Relaxed surfaces of Sb2NaCuTa3Ir3GeSn (R3m)

Miller indices refer to the conventional cell with roughly a = 4.3 Å, c = 43.7 Å. A slab's termination, or an adsorbate's site, needn't be the most stable one. Unless it was free, the lattice is the bulk crystal's, which may come from another functional.

A (0001) slab (1 Cu, 1 Ge, 3 Ir, 1 Na, 2 Sb, 1 Sn and 3 Ta atoms), relaxed in r2SCAN with the first 4 atoms held:
12
Lattice="4.318 0 0 -2.159 3.7395 0 0 0 28.2315" pbc="T T F"
Ge 2.159 1.246 11.76
Ta 0 2.493 13.482
Ir 2.159 1.246 14.306
Sn 0 0 15.261
Cu 0 0 7.612
Sb 0 2.493 8.168
Ta 0 0 10.072
Ir 0 2.493 10.91
Ta 2.159 1.246 17.101
Ir 0 0 17.874
Sb 0 2.493 19.039
Na 0 0 20.93

A (11-20) slab (5 Cu, 5 Ge, 15 Ir, 5 Na, 10 Sb, 5 Sn and 15 Ta atoms), relaxed in r2SCAN:
60
Lattice="7.479 0 0 2.493 14.5004 0 0 0 23.536" pbc="T T F"
Na 4.82 1.703 6.856
Sn 7.61 10.556 7.059
Sb 2.457 3.816 7.152
Sb 2.64 14.302 7.244
Ge 5.079 7.146 7.418
Cu 7.602 2.842 7.47
Ir 4.981 9.842 7.549
Ta 7.438 5.567 7.646
Ta 2.513 8.963 7.572
Ta 5.045 12.505 7.577
Ir 7.512 13.244 7.574
Ir 2.414 6.444 7.684
Cu 3.673 2.928 9.443
Sb 6.161 3.624 9.509
Sb 3.785 0.096 9.552
Na 1.22 1.728 9.55
Ta 3.735 5.552 9.605
Ta 6.195 8.971 9.563
Ir 8.703 9.801 9.589
Sn 3.693 10.749 9.65
Ta 8.703 12.581 9.59
Ir 3.823 13.334 9.61
Ir 6.256 6.367 9.7
Ge 8.684 7.277 9.679
Sb 0.015 0.011 11.768
Na 4.933 1.818 11.768
Cu 7.456 2.87 11.768
Sb 2.489 3.676 11.768
Ta 7.484 5.476 11.768
Ir 2.451 6.398 11.768
Ge 4.945 7.248 11.768
Ta 2.457 8.963 11.768
Ir 4.953 9.804 11.768
Sn 7.451 10.745 11.768
Ta 5.016 12.592 11.768
Ir 7.48 13.386 11.768
Ir 6.256 6.367 13.836
Ta 3.735 5.552 13.931
Ge 8.684 7.277 13.857
Ir 8.703 9.801 13.947
Sn 3.693 10.749 13.886
Ta 8.703 12.581 13.946
Ir 3.823 13.334 13.926
Sb 3.785 0.096 13.984
Na 1.22 1.728 13.986
Sb 6.161 3.624 14.027
Ta 6.195 8.971 13.973
Cu 3.673 2.928 14.093
Ta 7.438 5.567 15.89
Ir 2.414 6.444 15.852
Ta 2.513 8.963 15.964
Ir 4.981 9.842 15.987
Ta 5.045 12.505 15.959
Ir 7.512 13.244 15.962
Cu 7.602 2.842 16.066
Ge 5.079 7.146 16.118
Sb 2.64 14.302 16.292
Sb 2.457 3.816 16.384
Sn 7.61 10.556 16.477
Na 4.82 1.703 16.68

A (0001) slab (2 Cu, 2 Ge, 6 Ir, 2 Na, 4 Sb, 2 Sn and 6 Ta atoms), relaxed in r2SCAN with the first 10 atoms held:
24
Lattice="4.318 0 0 0 7.479 0 0 0 29.4004" pbc="T T F"
Ir 2.159 1.246 12.079
Ir 0 4.986 12.079
Ge 0 0 12.928
Ge 2.159 3.739 12.928
Ta 2.159 1.246 14.651
Ta 0 4.986 14.651
Ir 0 0 15.475
Ir 2.159 3.739 15.475
Sn 0 2.493 16.43
Sn 2.159 6.232 16.43
Na 0 7.398 7.184
Cu 0 2.509 8.755
Cu 2.159 6.202 8.75
Sb 2.159 1.237 9.29
Sb 0 4.98 9.319
Ta 0 2.496 11.224
Ta 2.159 6.232 11.238
Ta 0 0.012 18.267
Ta 2.159 3.728 18.265
Ir 0 2.492 19.046
Ir 2.159 6.235 19.062
Sb 0 5.011 20.105
Sb 2.159 1.218 20.18
Na 0 2.444 21.991

A (1 0 -1 16) slab (5 Cu, 5 Ge, 15 Ir, 5 Na, 10 Sb, 5 Sn and 15 Ta atoms), relaxed in r2SCAN with the first 42 atoms held:
60
Lattice="4.318 0 0 0 24.6581 0 0 0 30.349" pbc="T T F"
Sb 0 6.047 11.848
Ta 0 15.339 11.787
Ir 2.159 16.852 11.825
Ta 0 2.892 11.948
Ge 0 18.36 11.871
Ta 0 21.389 11.943
Ir 2.159 22.882 12.01
Sn 0 24.452 11.971
Ir 2.159 4.354 12.057
Cu 0 13.809 13.891
Sb 2.159 9.072 14.047
Sb 2.159 15.264 14.008
Ta 2.159 18.363 13.986
Ir 0 19.876 14.024
Ta 2.159 5.917 14.147
Na 2.159 12.113 14.103
Ge 2.159 21.384 14.07
Ta 2.159 24.414 14.142
Ir 0 1.248 14.209
Sn 2.159 2.818 14.17
Ir 0 7.379 14.256
Cu 2.159 16.834 16.09
Sb 0 12.096 16.246
Sb 0 18.289 16.207
Ta 0 21.388 16.185
Ir 2.159 22.901 16.223
Ta 0 2.78 16.341
Ta 0 8.941 16.346
Na 0 15.138 16.302
Ge 0 24.409 16.269
Ir 2.159 4.273 16.408
Sn 0 5.843 16.369
Ir 2.159 10.403 16.455
Cu 0 19.858 18.289
Ir 0 1.267 18.422
Sb 2.159 21.314 18.406
Ta 2.159 24.412 18.384
Ge 2.159 2.775 18.468
Ta 2.159 5.805 18.541
Na 2.159 18.163 18.501
Ir 0 7.298 18.607
Sn 2.159 8.867 18.568
Sb 0 24.396 7.547
Ta 0 21.394 7.724
Ir 2.159 22.805 7.755
Ta 2.159 24.481 9.748
Ir 0 1.293 9.812
Sb 2.159 2.909 9.764
Ta 2.159 18.325 9.804
Ir 0 19.755 9.772
Sn 2.159 21.31 9.842
Ge 0 5.579 20.397
Cu 2.159 22.906 20.403
Ir 2.159 4.201 20.502
Ta 0 2.755 20.596
Sb 0 24.244 20.649
Na 0 20.934 21.014
Cu 0 1.309 22.612
Sb 2.159 2.656 22.766
Na 2.159 24.029 23.1

A (10-17) slab (4 Cu, 4 Ge, 12 Ir, 4 Na, 8 Sb, 4 Sn and 12 Ta atoms), relaxed in r2SCAN with the first 18 atoms held:
48
Lattice="4.318 0 0 -2.159 16.9232 0 0 0 28.0286" pbc="T T F"
Sb 0 11.136 11.792
Ir 0 5.797 12.096
Ta 0 0.865 12.153
Sn 2.159 7.257 12.671
Ir 2.159 2.244 12.779
Na 0 13.915 13.029
Ge 0 3.614 13.409
Cu 2.159 15.56 13.495
Ta 2.159 10.12 13.858
Sb 0 16.854 14.17
Ir 0 11.424 14.529
Ta 0 6.376 14.656
Sb 2.159 13.064 14.996
Ir 2.159 7.725 15.3
Ta 2.159 2.793 15.358
Sn 0 9.185 15.875
Ir 0 4.172 15.983
Na 2.159 15.843 16.233
Ta 2.159 6.099 7.589
Ir 0 7.391 8.166
Ta 0 2.483 8.288
Sb 2.159 8.945 8.552
Ir 2.159 3.805 8.825
Na 2.159 11.966 9.256
Ta 0 15.952 9.295
Sn 0 5.204 9.505
Ir 0 0.371 9.616
Ge 2.159 1.693 10.218
Cu 0 13.55 10.344
Ta 0 8.18 10.666
Sb 2.159 14.864 10.959
Ir 2.159 9.495 11.297
Ta 2.159 4.432 11.475
Ge 2.159 5.537 16.584
Cu 2.159 0.576 16.737
Ta 0 12.048 17.096
Sb 0 1.83 17.398
Ir 2.159 13.389 17.655
Ta 2.159 8.349 17.885
Sb 0 14.905 18.13
Ir 0 9.716 18.45
Ta 0 4.736 18.568
Ir 2.159 6.099 19.028
Sn 2.159 11.151 19.025
Ge 0 7.414 19.465
Na 2.159 0.604 19.736
Cu 0 2.65 19.879
Sb 2.159 3.83 20.568
